Relaxed structures from a DFT study of the 180° domain wall on (21-30) in wurtzite Al0.917B0.083N

They can include metastable forms and reference structures, such as a clean host or a free molecule. Learned potentials proposed many of the starting structures, and made any amorphous part.

The alloy with the wall at one place (Al99B9N108), relaxed in r2SCAN+rVV10:
216
Lattice="9.8193 0 0 0 8.0989 0 0.0088 2.9179 27.1571" pbc="T T T"
N 2.568 0.219 0.371
Al 4.493 0.217 0.389
N 7.5 0.201 0.383
Al 9.4 0.224 0.362
N 0.106 2.041 0.557
N 5.023 1.942 0.709
Al 6.936 1.925 0.718
Al 1.999 1.951 0.682
N 2.613 5.444 1.367
Al 4.479 5.439 1.369
N 7.721 5.437 1.365
B 9.33 5.402 1.408
N 0.068 6.968 1.631
Al 1.97 7.124 1.673
N 5.113 7.141 1.685
Al 6.983 7.12 1.723
Al 9.374 2.615 2.253
N 7.509 2.544 2.38
N 2.57 2.576 2.351
Al 4.461 2.563 2.359
N 0.056 4.428 2.545
Al 1.972 4.325 2.661
N 5.106 4.29 2.673
Al 6.977 4.325 2.693
N 2.634 7.747 3.337
Al 9.342 7.699 3.338
Al 4.535 7.741 3.367
N 7.444 7.633 3.505
N 0.129 1.386 3.59
Al 2.026 1.384 3.694
N 5.044 1.404 3.708
Al 6.925 1.36 3.724
N 2.637 4.876 4.342
Al 9.337 4.944 4.317
Al 4.54 4.89 4.361
N 7.44 5.075 4.391
N 0.189 6.622 4.676
Al 2.045 6.611 4.693
N 5.255 6.612 4.703
B 6.895 6.614 4.693
Al 9.395 1.982 5.312
N 2.584 1.973 5.403
Al 4.47 1.987 5.394
N 7.514 2.024 5.354
N 0.137 3.741 5.628
Al 2.031 3.738 5.705
N 5.051 3.73 5.727
Al 6.929 3.779 5.697
N 7.437 7.134 6.172
Al 9.347 7.182 6.31
N 2.659 7.181 6.354
Al 4.546 7.187 6.367
N 0.144 0.817 6.668
Al 6.939 0.819 6.674
Al 2.031 0.795 6.77
N 5.053 0.844 6.752
N 2.594 4.297 7.415
Al 4.48 4.299 7.422
N 7.516 4.296 7.382
Al 9.398 4.3 7.351
Al 6.939 6.044 7.672
N 0.147 6.051 7.669
Al 2.033 6.08 7.729
N 5.056 6.048 7.752
N 7.562 1.371 8.365
Al 9.454 1.389 8.376
Al 4.446 1.383 8.456
N 2.54 1.289 8.562
N 0.152 3.149 8.706
Al 6.946 3.117 8.719
Al 2.027 3.12 8.777
N 5.053 3.126 8.771
N 7.561 6.636 9.35
Al 9.452 6.639 9.368
Al 4.453 6.679 9.417
N 2.544 6.821 9.409
N 0.356 8.351 9.703
Al 6.966 8.359 9.744
B 1.988 8.337 9.756
N 5.101 8.384 9.797
N 7.502 3.707 10.408
Al 9.402 3.723 10.396
N 2.618 3.796 10.417
Al 4.492 3.736 10.465
N 0.156 5.466 10.712
N 5.07 5.489 10.728
Al 6.966 5.478 10.71
Al 2.024 5.574 10.738
N 2.485 8.789 11.274
N 7.608 8.929 11.407
Al 9.533 8.929 11.381
Al 4.397 8.898 11.459
Al 2.093 2.545 11.721
N 0.214 2.592 11.739
Al 6.914 2.548 11.766
N 4.978 2.591 11.923
Al 4.457 6.047 12.396
N 7.576 6.037 12.409
Al 9.477 6.045 12.412
N 2.578 6.275 12.401
N 0.352 7.759 12.698
B 1.987 7.806 12.664
N 5.117 7.736 12.765
Al 6.973 7.773 12.75
N 2.826 3.237 13.368
B 4.429 3.155 13.383
N 7.564 3.162 13.405
Al 9.427 3.179 13.402
N 4.959 4.692 13.655
Al 6.9 4.849 13.671
N 0.284 4.878 13.732
Al 2.191 4.991 13.701
N 2.524 8.427 13.951
Al 4.319 8.394 14.305
Al 9.518 8.371 14.348
N 7.555 8.382 14.404
Al 2.098 1.985 14.58
N 4.964 2.095 14.581
N 0.197 2.005 14.684
Al 6.918 1.989 14.675
Al 5.055 5.434 15.405
N 6.954 5.485 15.431
Al 0.335 5.505 15.464
N 2.271 5.648 15.542
N 4.349 7.163 15.812
Al 7.646 7.151 15.808
N 9.507 7.164 15.77
B 2.86 6.923 16.074
Al 0.284 2.567 16.431
N 2.203 2.559 16.396
Al 5.118 2.584 16.408
N 7.034 2.561 16.476
Al 7.621 4.332 16.749
N 9.509 4.304 16.741
Al 2.737 4.287 16.789
N 4.597 4.311 16.804
N 2.201 7.646 17.255
Al 0.257 7.729 17.403
Al 5.2 7.73 17.446
N 7.103 7.639 17.572
Al 2.752 9.448 17.688
N 4.623 9.473 17.742
Al 7.645 9.463 17.79
N 9.54 9.482 17.758
Al 0.203 4.886 18.446
N 2.095 4.862 18.443
Al 5.247 4.913 18.452
N 7.151 5.067 18.475
Al 2.729 6.572 18.762
N 4.577 6.605 18.777
B 7.68 6.604 18.772
N 9.333 6.62 18.77
N 2.177 10.034 19.391
Al 0.288 10.069 19.446
Al 5.197 10.077 19.432
N 7.077 10.106 19.47
Al 2.734 3.697 19.758
N 4.628 3.726 19.763
N 9.526 3.711 19.799
Al 7.653 3.772 19.797
N 7.147 7.116 20.26
Al 0.217 7.177 20.448
N 2.113 7.176 20.403
Al 5.242 7.17 20.41
Al 2.736 8.905 20.778
N 4.645 8.909 20.789
Al 7.655 8.884 20.789
N 9.521 8.931 20.8
N 2.177 4.28 21.445
Al 0.292 4.29 21.482
Al 5.191 4.287 21.463
N 7.07 4.288 21.498
Al 2.732 6.037 21.778
N 4.642 6.047 21.79
N 9.523 6.024 21.832
Al 7.656 6.057 21.782
Al 0.22 9.495 22.51
N 2.118 9.486 22.451
Al 5.24 9.462 22.489
N 7.149 9.349 22.597
Al 2.739 3.119 22.795
N 4.632 3.112 22.797
Al 7.656 3.1 22.836
N 9.528 3.17 22.852
N 2.113 6.621 23.442
Al 0.228 6.63 23.535
Al 5.237 6.643 23.475
N 7.157 6.789 23.491
Al 2.728 8.34 23.788
N 4.585 8.34 23.799
B 7.7 8.324 23.8
N 9.322 8.34 23.832
N 2.156 3.723 24.466
Al 5.192 3.729 24.482
N 7.077 3.772 24.48
Al 0.286 3.754 24.554
Al 2.69 5.472 24.8
N 4.58 5.466 24.793
Al 7.698 5.518 24.862
N 9.59 5.543 25.041
N 7.151 8.832 25.303
N 2.094 8.918 25.439
Al 5.24 8.895 25.449
Al 0.225 8.86 25.528
Al 7.626 10.613 25.747
Al 2.71 10.63 25.767
N 4.638 10.627 25.785
N 9.521 10.616 25.793
N 1.985 6.072 26.425
B 0.356 6.07 26.511
Al 5.164 6.067 26.452
N 7.031 6.056 26.478
Al 7.75 7.705 26.762
Al 2.642 7.761 26.776
N 4.573 7.767 26.762
N 9.633 7.601 26.91
